Relaxed structures from a DFT study of these cases:
- tetrakis(dimethylamido)titanium adsorbed on a full inhibitor layer of acetylacetone (enol) (bound by Hacac → C5H7O2* + ½ H2; 2.5 per nm²) on bare Ru(0001)
- the reaction [C5H6O2]H* + Ti(NMe2)4 → [C5H6O2]Ti(NMe2)3* + HNMe2 (Ti(NMe2)4 = tetrakis(dimethylamido)titanium) at a full inhibitor layer of acetylacetone (enol) (bound by Hacac → C5H7O2* + ½ H2; 2.5 per nm²) on bare Ru(0001)
- the reaction Ti(NMe2)4 → C8H23N4Ti* + H* (by C-H scission; Ti(NMe2)4 = tetrakis(dimethylamido)titanium) at a full inhibitor layer of acetylacetone (enol) (bound by Hacac → C5H7O2* + ½ H2; 2.5 per nm²) on bare Ru(0001)
- the reaction Ti(NMe2)4 → Ti(NMe2)3* + NMe2* (Ti(NMe2)4 = tetrakis(dimethylamido)titanium) at a full inhibitor layer of acetylacetone (enol) (bound by Hacac → C5H7O2* + ½ H2; 2.5 per nm²) on bare Ru(0001)
- tetrakis(dimethylamido)titanium adsorbed on a full inhibitor layer of acetylacetone (enol) (bound by Hacac → C5H7O2* + ½ H2; 2.5 per nm²), less one molecule per cell, on bare Ru(0001)
- the reaction [C5H6O2]H* + Ti(NMe2)4 → [C5H6O2]Ti(NMe2)3* + HNMe2 (Ti(NMe2)4 = tetrakis(dimethylamido)titanium) at a full inhibitor layer of acetylacetone (enol) (bound by Hacac → C5H7O2* + ½ H2; 2.5 per nm²), less one molecule per cell, on bare Ru(0001)
- the reaction Ti(NMe2)4 → C8H23N4Ti* + H* (by C-H scission; Ti(NMe2)4 = tetrakis(dimethylamido)titanium) at a full inhibitor layer of acetylacetone (enol) (bound by Hacac → C5H7O2* + ½ H2; 2.5 per nm²), less one molecule per cell, on bare Ru(0001)
- the reaction Ti(NMe2)4 → Ti(NMe2)3* + NMe2* (Ti(NMe2)4 = tetrakis(dimethylamido)titanium) at a full inhibitor layer of acetylacetone (enol) (bound by Hacac → C5H7O2* + ½ H2; 2.5 per nm²), less one molecule per cell, on bare Ru(0001)

They can include metastable forms and reference structures, such as a clean host or a free molecule. Learned potentials proposed many of the starting structures, and made any amorphous part.

A slab (C28H52N4O8Ru100Ti), relaxed in r2SCAN+rVV10 with the first 50 atoms held:
193
Lattice="13.485 0 0 -6.7425 11.6784 0 0 0 30" pbc="T T F"
Ru 0 1.557 6
Ru 2.697 1.557 6
Ru 5.394 1.557 6
Ru 8.091 1.557 6
Ru 10.788 1.557 6
Ru -1.349 3.893 6
Ru 1.348 3.893 6
Ru 4.045 3.893 6
Ru 6.742 3.893 6
Ru 9.439 3.893 6
Ru -2.697 6.229 6
Ru 0 6.229 6
Ru 2.697 6.229 6
Ru 5.394 6.229 6
Ru 8.091 6.229 6
Ru -4.046 8.564 6
Ru -1.349 8.564 6
Ru 1.348 8.564 6
Ru 4.045 8.564 6
Ru 6.742 8.564 6
Ru -5.394 10.9 6
Ru -2.697 10.9 6
Ru 0 10.9 6
Ru 2.697 10.9 6
Ru 5.394 10.9 6
Ru 1.348 0.779 8.126
Ru 4.045 0.779 8.126
Ru 6.742 0.779 8.126
Ru 9.439 0.779 8.126
Ru 12.136 0.779 8.126
Ru 0 3.114 8.126
Ru 2.697 3.114 8.126
Ru 5.394 3.114 8.126
Ru 8.091 3.114 8.126
Ru 10.788 3.114 8.126
Ru -1.349 5.45 8.126
Ru 1.348 5.45 8.126
Ru 4.045 5.45 8.126
Ru 6.742 5.45 8.126
Ru 9.439 5.45 8.126
Ru -2.697 7.786 8.126
Ru 0 7.786 8.126
Ru 2.697 7.786 8.126
Ru 5.394 7.786 8.126
Ru 8.091 7.786 8.126
Ru -4.046 10.121 8.126
Ru -1.349 10.121 8.126
Ru 1.348 10.121 8.126
Ru 4.045 10.121 8.126
Ru 6.742 10.121 8.126
Ru 5.393 1.561 10.243
Ru -1.343 3.894 10.249
Ru 1.355 3.896 10.241
Ru 4.042 3.894 10.239
Ru 2.71 6.223 10.242
Ru 5.397 6.227 10.238
Ru -1.353 8.567 10.248
Ru 1.352 8.574 10.245
Ru 0.012 10.913 10.238
Ru 2.715 10.904 10.224
Ru 2.689 1.547 10.251
Ru 0 1.552 10.255
Ru 8.103 1.552 10.26
Ru 10.787 1.552 10.253
Ru 6.749 3.898 10.257
Ru 9.439 3.898 10.255
Ru -2.708 6.229 10.251
Ru 0.01 6.221 10.256
Ru 8.091 6.241 10.26
Ru -4.052 8.554 10.259
Ru 4.044 8.557 10.273
Ru 6.744 8.567 10.283
Ru -5.404 10.902 10.261
Ru -2.704 10.904 10.252
Ru 5.384 10.903 10.257
Ru 1.331 0.796 12.337
Ru 4.028 0.825 12.309
Ru 6.703 0.783 12.285
Ru 12.142 0.771 12.286
Ru -0.01 3.108 12.271
Ru 2.696 3.117 12.261
Ru 5.402 3.116 12.256
Ru 8.092 3.113 12.322
Ru 10.84 3.105 12.276
Ru -1.33 5.432 12.271
Ru 6.749 5.429 12.279
Ru -2.654 7.776 12.297
Ru -0.014 7.792 12.251
Ru 2.671 7.81 12.299
Ru 5.376 7.772 12.329
Ru -4.031 10.118 12.291
Ru -1.345 10.126 12.257
Ru 1.309 10.102 12.317
Ru 4.066 10.131 12.291
Ru 6.683 10.143 12.309
Ru 4.097 5.375 12.444
Ru 9.477 5.424 12.353
Ru 1.305 5.458 12.361
Ru 8.065 7.821 12.432
Ru 9.498 0.807 12.461
O 6.781 0.641 14.379
C 4.789 5.814 14.443
C 2.296 6.247 14.432
O 2.549 7.56 14.389
O -2.766 7.715 14.415
C 8.195 8.994 14.447
C 0.779 10.054 14.447
C 1.051 11.453 14.431
O 1.473 0.999 14.475
C 3.853 1.063 14.475
C 9.4 1.714 14.463
O 8.304 2.621 14.516
C 3.438 5.356 14.518
C 9.791 5.524 14.522
C 0.962 5.768 14.526
C -3.855 6.941 14.469
O 5.035 7.216 14.534
H -3.373 9.075 14.54
O -4.124 9.776 14.457
H 6.718 10.611 14.487
H -2.777 11.648 14.495
C 9.13 0.314 14.556
H 7.503 2.003 14.578
H 6.845 5.089 14.617
H 4.099 7.604 14.594
C 8.339 7.586 14.582
H 11.047 3.137 14.664
H -0.259 9.812 14.695
H -2.697 5.225 14.84
H 0.209 6.51 14.782
H 3.254 4.366 14.922
H 1.505 9.391 14.908
C 2.575 1.44 15.001
H 4.689 1.537 14.981
H 0.803 4.787 14.959
H 8.995 4.947 14.983
H 7.521 7.038 15.026
H 3.152 11.343 14.965
H 5.6 3.961 15.132
C 5.867 5.021 15.12
C 7.044 9.723 15.063
H 11.378 1.502 15.22
C 10.603 2.265 15.163
H 6.197 9.058 15.211
H 0.365 1.808 15.301
H 7.375 10.132 16.026
C 2.474 2.312 16.134
O 0.123 2.434 16.052
H 3.639 9.237 16.079
H 10.326 2.58 16.177
H 6.001 5.374 16.151
H -1.12 11.622 16.36
H -0.319 8.106 16.455
H 3.385 2.613 16.634
C 1.278 2.774 16.61
H 3.09 6.874 16.829
H -0.749 6.478 17
H -1.957 7.772 17.031
H 7.862 0.901 17.088
C 3.486 9.512 17.137
C -0.893 7.551 17.206
H -1.742 10.206 17.228
H 3.18 10.561 17.161
C -1.186 11.139 17.343
H 0.671 4.628 17.439
H 4.465 9.434 17.636
C 1.143 3.696 17.765
C 2.907 7.292 17.83
N 2.497 8.677 17.772
N 0.125 10.889 17.897
H 4.965 0.124 17.996
C 7.637 0.424 18.056
H 2.111 3.924 18.206
H 2.135 6.686 18.311
H 3.84 7.171 18.406
H 0.491 3.253 18.521
N -0.473 7.907 18.543
H 8.59 0.219 18.555
Ti 0.86 9.269 18.598
H 7.099 1.164 18.67
H -1.018 6.093 19.472
H -2.262 7.349 19.511
C -1.176 7.18 19.567
N 1.248 9.551 20.45
H -0.83 7.491 20.553
H 2.974 8.37 20.554
H -0.401 10.826 20.677
C 2.36 9.006 21.193
C 0.419 10.41 21.266
H 3.004 9.801 21.601
H 0.996 11.248 21.688
H 2.016 8.403 22.048
H -0.018 9.861 22.114

A slab (C28H52N4O8Ru100Ti), relaxed in r2SCAN+rVV10 with the first 50 atoms held:
193
Lattice="13.485 0 0 -6.7425 11.6784 0 0 0 30" pbc="T T F"
Ru 0 1.557 6
Ru 2.697 1.557 6
Ru 5.394 1.557 6
Ru 8.091 1.557 6
Ru 10.788 1.557 6
Ru -1.349 3.893 6
Ru 1.348 3.893 6
Ru 4.045 3.893 6
Ru 6.742 3.893 6
Ru 9.439 3.893 6
Ru -2.697 6.229 6
Ru 0 6.229 6
Ru 2.697 6.229 6
Ru 5.394 6.229 6
Ru 8.091 6.229 6
Ru -4.046 8.564 6
Ru -1.349 8.564 6
Ru 1.348 8.564 6
Ru 4.045 8.564 6
Ru 6.742 8.564 6
Ru -5.394 10.9 6
Ru -2.697 10.9 6
Ru 0 10.9 6
Ru 2.697 10.9 6
Ru 5.394 10.9 6
Ru 1.348 0.779 8.126
Ru 4.045 0.779 8.126
Ru 6.742 0.779 8.126
Ru 9.439 0.779 8.126
Ru 12.136 0.779 8.126
Ru 0 3.114 8.126
Ru 2.697 3.114 8.126
Ru 5.394 3.114 8.126
Ru 8.091 3.114 8.126
Ru 10.788 3.114 8.126
Ru -1.349 5.45 8.126
Ru 1.348 5.45 8.126
Ru 4.045 5.45 8.126
Ru 6.742 5.45 8.126
Ru 9.439 5.45 8.126
Ru -2.697 7.786 8.126
Ru 0 7.786 8.126
Ru 2.697 7.786 8.126
Ru 5.394 7.786 8.126
Ru 8.091 7.786 8.126
Ru -4.046 10.121 8.126
Ru -1.349 10.121 8.126
Ru 1.348 10.121 8.126
Ru 4.045 10.121 8.126
Ru 6.742 10.121 8.126
Ru 0 1.553 10.25
Ru 2.682 1.556 10.238
Ru 5.399 1.561 10.238
Ru 1.358 3.894 10.244
Ru 2.711 6.22 10.245
Ru 5.397 6.226 10.24
Ru 1.352 8.571 10.245
Ru -2.699 10.889 10.242
Ru 0.012 10.91 10.236
Ru 2.715 10.905 10.226
Ru 8.102 1.553 10.259
Ru 10.786 1.551 10.254
Ru -1.343 3.892 10.252
Ru 4.033 3.898 10.252
Ru 6.749 3.897 10.257
Ru 9.442 3.899 10.258
Ru -2.707 6.228 10.252
Ru 0.011 6.217 10.258
Ru 8.093 6.24 10.262
Ru -4.051 8.553 10.258
Ru -1.348 8.566 10.251
Ru 4.043 8.557 10.271
Ru 6.744 8.564 10.28
Ru -5.402 10.901 10.26
Ru 5.382 10.901 10.252
Ru 1.31 0.781 12.327
Ru 4.038 0.79 12.273
Ru 6.705 0.781 12.282
Ru 12.14 0.769 12.282
Ru 2.729 3.044 12.334
Ru -0.008 3.103 12.273
Ru 5.413 3.123 12.25
Ru 8.089 3.118 12.318
Ru 10.846 3.104 12.281
Ru -1.328 5.432 12.272
Ru 6.751 5.431 12.28
Ru -2.65 7.781 12.301
Ru -0.006 7.781 12.253
Ru 2.671 7.809 12.301
Ru 5.373 7.777 12.325
Ru -4.026 10.12 12.288
Ru -1.347 10.132 12.259
Ru 1.308 10.104 12.309
Ru 4.063 10.133 12.287
Ru 6.682 10.139 12.307
Ru 9.48 5.428 12.354
Ru 1.313 5.452 12.353
Ru 8.069 7.817 12.421
Ru 9.489 0.81 12.464
Ru 4.098 5.389 12.454
H 3.995 0.859 14.132
C 3.558 1.937 14.174
O 6.753 0.658 14.384
C 4.823 5.882 14.447
C 2.323 6.272 14.449
O 2.546 7.587 14.405
O -2.76 7.741 14.423
C 8.203 9.028 14.447
C 0.802 10.082 14.438
H 6.651 10.587 14.428
C 1.035 11.487 14.44
O 1.429 0.942 14.453
C 9.37 1.757 14.457
O 8.264 2.65 14.505
C 3.482 5.407 14.536
C 9.789 5.554 14.523
C 1.003 5.748 14.523
C -3.85 6.972 14.471
O 5.043 7.287 14.522
H -3.368 9.123 14.542
O -4.125 9.812 14.452
C 9.11 0.357 14.563
H 7.468 2.024 14.571
H 11.014 3.189 14.584
H 6.887 5.16 14.583
C 8.345 7.621 14.577
H 4.102 7.661 14.593
H 4.305 2.511 14.727
H -0.222 9.797 14.693
H -2.699 5.255 14.844
H 0.223 6.462 14.776
C 2.311 1.794 14.887
H 3.314 4.416 14.93
H 1.563 9.447 14.879
H 0.885 4.764 14.97
H 8.993 4.98 14.989
H 7.525 7.078 15.023
C 7.039 9.748 15.046
H 3.136 11.393 14.979
C 10.57 2.341 15.128
C 5.926 5.119 15.122
H 11.347 1.587 15.234
H 5.668 4.063 15.203
H 6.223 9.061 15.25
H 0.287 1.092 15.534
H -1.981 11.051 15.565
H 7.374 10.231 15.971
C 2.039 2.499 16.1
H 10.288 2.715 16.121
H 6.097 5.523 16.128
O -0.072 1.491 16.387
H 0.358 8.315 16.391
H 5.908 1.41 16.516
H 2.792 3.158 16.508
H 3.488 9.678 16.526
H -2.122 9.616 16.604
C -2.096 10.708 16.607
H -1.043 7.289 16.723
C 0.869 2.337 16.79
H -3.079 11.07 16.951
C -0.086 7.645 17.136
H 9.893 0.389 17.187
H 0.585 6.775 17.223
H 2.599 8.428 17.409
N -1.026 11.194 17.444
C 5.732 0.961 17.505
C 3.066 9.409 17.511
H 4.769 1.348 17.877
H -0.364 3.684 17.86
C 0.527 3.073 18.033
N 2.117 10.39 17.976
C 9.466 0.015 18.129
H 6.512 1.316 18.185
H 3.918 9.311 18.203
H 1.343 3.718 18.351
N -0.253 8.318 18.404
Ti 0.257 10.148 18.431
H 8.735 0.75 18.477
H 0.282 2.37 18.832
H 3.543 11.67 18.867
H -1.796 7.077 19.124
C -0.809 7.463 19.421
H -0.164 6.589 19.607
H -1.949 11.227 20.041
N 0.083 10.757 20.235
H -0.92 8.01 20.357
H 2.088 10.442 20.754
C -1.159 11.246 20.793
H 5.685 0.601 21.16
C 1.159 10.799 21.2
H 8.068 0.143 21.575
H -1.485 10.633 21.647
H 0.937 10.17 22.076

A slab (C20H28O8Ru100), relaxed in r2SCAN+rVV10 with the first 50 atoms held:
156
Lattice="13.485 0 0 -6.7425 11.6784 0 0 0 27.5" pbc="T T F"
Ru 0 1.557 6
Ru 2.697 1.557 6
Ru 5.394 1.557 6
Ru 8.091 1.557 6
Ru 10.788 1.557 6
Ru -1.349 3.893 6
Ru 1.348 3.893 6
Ru 4.045 3.893 6
Ru 6.742 3.893 6
Ru 9.439 3.893 6
Ru -2.697 6.229 6
Ru 0 6.229 6
Ru 2.697 6.229 6
Ru 5.394 6.229 6
Ru 8.091 6.229 6
Ru -4.046 8.564 6
Ru -1.349 8.564 6
Ru 1.348 8.564 6
Ru 4.045 8.564 6
Ru 6.742 8.564 6
Ru -5.394 10.9 6
Ru -2.697 10.9 6
Ru 0 10.9 6
Ru 2.697 10.9 6
Ru 5.394 10.9 6
Ru 1.348 0.779 8.126
Ru 4.045 0.779 8.126
Ru 6.742 0.779 8.126
Ru 9.439 0.779 8.126
Ru 12.136 0.779 8.126
Ru 0 3.114 8.126
Ru 2.697 3.114 8.126
Ru 5.394 3.114 8.126
Ru 8.091 3.114 8.126
Ru 10.788 3.114 8.126
Ru -1.349 5.45 8.126
Ru 1.348 5.45 8.126
Ru 4.045 5.45 8.126
Ru 6.742 5.45 8.126
Ru 9.439 5.45 8.126
Ru -2.697 7.786 8.126
Ru 0 7.786 8.126
Ru 2.697 7.786 8.126
Ru 5.394 7.786 8.126
Ru 8.091 7.786 8.126
Ru -4.046 10.121 8.126
Ru -1.349 10.121 8.126
Ru 1.348 10.121 8.126
Ru 4.045 10.121 8.126
Ru 6.742 10.121 8.126
Ru -0.001 1.554 10.249
Ru 2.682 1.556 10.238
Ru 5.399 1.561 10.238
Ru 1.358 3.896 10.246
Ru 2.709 6.22 10.247
Ru 5.398 6.226 10.239
Ru -1.349 8.566 10.249
Ru 1.352 8.573 10.246
Ru -2.7 10.889 10.242
Ru 0.014 10.911 10.237
Ru 2.714 10.904 10.225
Ru 10.785 1.55 10.255
Ru 8.103 1.551 10.261
Ru -1.343 3.891 10.253
Ru 4.032 3.899 10.251
Ru 6.75 3.897 10.257
Ru 9.441 3.897 10.258
Ru -2.707 6.227 10.25
Ru 0.012 6.216 10.26
Ru 8.093 6.241 10.262
Ru -4.051 8.553 10.257
Ru 4.043 8.558 10.269
Ru 6.745 8.564 10.278
Ru -5.401 10.9 10.259
Ru 5.382 10.902 10.252
Ru 5.413 3.124 12.249
Ru 1.31 0.78 12.323
Ru 4.036 0.792 12.273
Ru 6.7 0.783 12.283
Ru 12.14 0.771 12.283
Ru 2.728 3.044 12.334
Ru -0.009 3.104 12.275
Ru 8.089 3.114 12.32
Ru 10.844 3.102 12.28
Ru -1.327 5.43 12.272
Ru 6.751 5.43 12.279
Ru -2.65 7.777 12.297
Ru -0.007 7.78 12.252
Ru 2.675 7.815 12.3
Ru 5.377 7.777 12.322
Ru -4.024 10.118 12.29
Ru -1.347 10.131 12.258
Ru 1.302 10.105 12.315
Ru 4.065 10.134 12.286
Ru 6.682 10.139 12.305
Ru 9.48 5.426 12.352
Ru 1.311 5.46 12.363
Ru 8.073 7.818 12.42
Ru 9.487 0.808 12.473
Ru 4.097 5.391 12.452
H 3.998 0.85 14.139
C 3.564 1.93 14.175
O 6.723 0.663 14.391
O 1.429 0.944 14.447
C 4.831 5.885 14.438
O 2.578 7.613 14.403
O -2.75 7.73 14.415
C 0.729 10.075 14.44
H 6.677 10.591 14.425
C 0.993 11.476 14.441
C 9.35 1.729 14.463
O 8.254 2.636 14.503
C 3.486 5.421 14.532
C 9.79 5.545 14.519
C 1.009 5.802 14.54
C 2.337 6.301 14.453
C -3.843 6.965 14.465
O 5.06 7.289 14.511
C 8.224 9.029 14.451
H -3.349 9.111 14.541
O -4.1 9.808 14.459
C 9.076 0.331 14.568
H 7.451 2.016 14.569
H 10.993 3.155 14.61
H 6.893 5.16 14.574
C 8.356 7.62 14.575
H 4.117 7.667 14.582
H 4.308 2.508 14.726
H -0.308 9.818 14.679
H -2.7 5.242 14.838
H 0.247 6.534 14.801
C 2.31 1.8 14.878
H 3.308 4.433 14.93
H 1.461 9.413 14.892
H 0.877 4.821 14.987
H 8.992 4.975 14.985
H 7.533 7.081 15.019
C 7.06 9.751 15.045
H 3.091 11.361 14.998
C 10.55 2.301 15.145
C 5.931 5.118 15.111
H 11.325 1.546 15.238
H 5.672 4.062 15.186
H 6.242 9.065 15.243
H 0.281 1.107 15.511
H 7.39 10.233 15.972
C 2.03 2.514 16.084
H 10.27 2.661 16.143
H 6.102 5.517 16.119
O -0.083 1.508 16.362
H 2.779 3.175 16.495
C 0.857 2.351 16.769
H -0.388 3.676 17.852
C 0.514 3.08 18.016
H 1.322 3.735 18.33
H 0.286 2.37 18.814

A slab (C28H52N4O8Ru100Ti), relaxed in r2SCAN+rVV10 with the first 50 atoms held:
193
Lattice="13.485 0 0 -6.7425 11.6784 0 0 0 30" pbc="T T F"
Ru 0 1.557 6
Ru 2.697 1.557 6
Ru 5.394 1.557 6
Ru 8.091 1.557 6
Ru 10.788 1.557 6
Ru -1.349 3.893 6
Ru 1.348 3.893 6
Ru 4.045 3.893 6
Ru 6.742 3.893 6
Ru 9.439 3.893 6
Ru -2.697 6.229 6
Ru 0 6.229 6
Ru 2.697 6.229 6
Ru 5.394 6.229 6
Ru 8.091 6.229 6
Ru -4.046 8.564 6
Ru -1.349 8.564 6
Ru 1.348 8.564 6
Ru 4.045 8.564 6
Ru 6.742 8.564 6
Ru -5.394 10.9 6
Ru -2.697 10.9 6
Ru 0 10.9 6
Ru 2.697 10.9 6
Ru 5.394 10.9 6
Ru 1.348 0.779 8.126
Ru 4.045 0.779 8.126
Ru 6.742 0.779 8.126
Ru 9.439 0.779 8.126
Ru 12.136 0.779 8.126
Ru 0 3.114 8.126
Ru 2.697 3.114 8.126
Ru 5.394 3.114 8.126
Ru 8.091 3.114 8.126
Ru 10.788 3.114 8.126
Ru -1.349 5.45 8.126
Ru 1.348 5.45 8.126
Ru 4.045 5.45 8.126
Ru 6.742 5.45 8.126
Ru 9.439 5.45 8.126
Ru -2.697 7.786 8.126
Ru 0 7.786 8.126
Ru 2.697 7.786 8.126
Ru 5.394 7.786 8.126
Ru 8.091 7.786 8.126
Ru -4.046 10.121 8.126
Ru -1.349 10.121 8.126
Ru 1.348 10.121 8.126
Ru 4.045 10.121 8.126
Ru 6.742 10.121 8.126
Ru 10.79 1.547 10.245
Ru 2.687 1.554 10.245
Ru -1.342 3.895 10.248
Ru 1.348 3.904 10.247
Ru 4.045 3.895 10.249
Ru 6.752 3.896 10.246
Ru 2.705 6.221 10.243
Ru 5.399 6.221 10.229
Ru 8.09 6.237 10.25
Ru -1.351 8.573 10.247
Ru 1.348 8.578 10.247
Ru -2.7 10.896 10.242
Ru 2.704 10.908 10.227
Ru 8.089 1.546 10.262
Ru 0.008 1.553 10.252
Ru 5.402 1.552 10.267
Ru 9.433 3.896 10.259
Ru -2.712 6.232 10.253
Ru 0.006 6.22 10.255
Ru -4.049 8.556 10.26
Ru 4.045 8.557 10.265
Ru 6.747 8.564 10.272
Ru -5.398 10.896 10.254
Ru 0.007 10.914 10.255
Ru 5.383 10.907 10.258
Ru 12.147 0.738 12.275
Ru 1.344 0.757 12.339
Ru 4.047 0.776 12.288
Ru 0.001 3.091 12.328
Ru 2.725 3.105 12.271
Ru 5.407 3.098 12.282
Ru 8.075 3.107 12.312
Ru 10.811 3.106 12.265
Ru -1.334 5.449 12.265
Ru 6.746 5.427 12.267
Ru 9.47 5.424 12.345
Ru -2.655 7.784 12.305
Ru -0.018 7.792 12.258
Ru 2.69 7.817 12.285
Ru 5.387 7.764 12.314
Ru -4.029 10.13 12.304
Ru -1.363 10.136 12.267
Ru 1.322 10.109 12.318
Ru 4.073 10.131 12.28
Ru 6.688 10.13 12.286
Ru 6.679 0.757 12.354
Ru 9.485 0.799 12.448
Ru 4.095 5.384 12.431
Ru 1.31 5.501 12.362
Ru 8.054 7.826 12.436
H 4.067 2.352 13.365
H 1.134 3.326 14.047
H 11.08 3.241 14.308
C 9.415 1.795 14.401
C 4.805 5.78 14.419
C 2.348 6.353 14.435
O 2.694 7.64 14.388
O -2.807 7.719 14.42
C 8.101 8.927 14.428
O 1.336 0.754 14.481
O 8.287 2.654 14.502
C 0.218 2.829 14.493
C 3.427 5.389 14.508
C 9.806 5.509 14.508
C 0.969 6.012 14.502
C -3.876 6.922 14.462
O 5.1 7.168 14.514
O -4.235 9.757 14.473
C 1.097 10.04 14.486
C 1.175 11.453 14.548
C 9.224 0.395 14.556
H 7.52 2.018 14.641
H 6.843 5.024 14.586
C 8.303 7.524 14.568
H 4.163 7.588 14.573
H -3.468 9.083 14.556
O 6.833 0.55 14.724
H 0.314 6.857 14.724
H 6.668 10.547 14.684
H -2.672 5.242 14.822
H 1.977 9.503 14.816
H 0.166 9.587 14.791
C 10.656 2.425 14.931
H 3.188 4.397 14.874
H 3.305 11.475 14.935
H 4.312 0.584 14.968
H 11.433 1.67 15.034
H 9.025 4.911 14.971
H 0.702 5.105 15.028
H 7.501 6.945 15.003
C 0.627 1.634 15.12
H -0.356 3.501 15.125
H 5.588 3.896 15.063
C 5.864 4.952 15.085
H 6.068 8.917 15.077
C 6.93 9.571 15.111
H 3.08 1.915 15.385
H -1.813 10.295 15.39
C 4.036 1.44 15.583
H -4.765 11.478 15.81
H 10.478 2.904 15.902
H -1.252 8.734 15.978
H 6.001 5.284 16.124
H 7.202 9.746 16.157
C -1.583 9.73 16.299
C 0.354 1.406 16.519
N 4.808 1.841 16.528
H 3.614 3.563 16.817
O -4.756 11.388 16.799
H 8.904 3.202 16.941
H -2.517 9.593 16.865
H -0.356 2.062 17.008
Ti 6.41 0.595 17.127
N -0.569 10.397 17.083
C 1.02 0.502 17.284
H 10.219 0.993 17.348
H 7.186 3.153 17.255
N 8.137 1.292 17.448
C 4.327 2.942 17.363
C 8.147 2.733 17.577
H 5.159 3.56 17.697
H 0.552 8.727 17.684
H 2.524 11.242 17.754
C 9.339 0.643 17.905
C -0.036 9.546 18.123
H 3.84 2.53 18.248
H -2.729 11.492 18.441
H 8.323 3.056 18.613
C 0.774 0.297 18.735
H -0.836 9.095 18.728
H 0.615 10.112 18.792
H -6.285 10.945 18.915
N 5.821 0.775 18.962
H 9.527 0.834 18.973
H 0.008 0.976 19.104
C 4.544 0.195 19.316
H 1.694 0.449 19.305
H 3.891 0.937 19.805
H 7.464 1.676 19.899
H -2.08 11.046 20.032
C 6.448 1.359 20.119
H 5.89 2.232 20.498
H 6.494 0.635 20.948
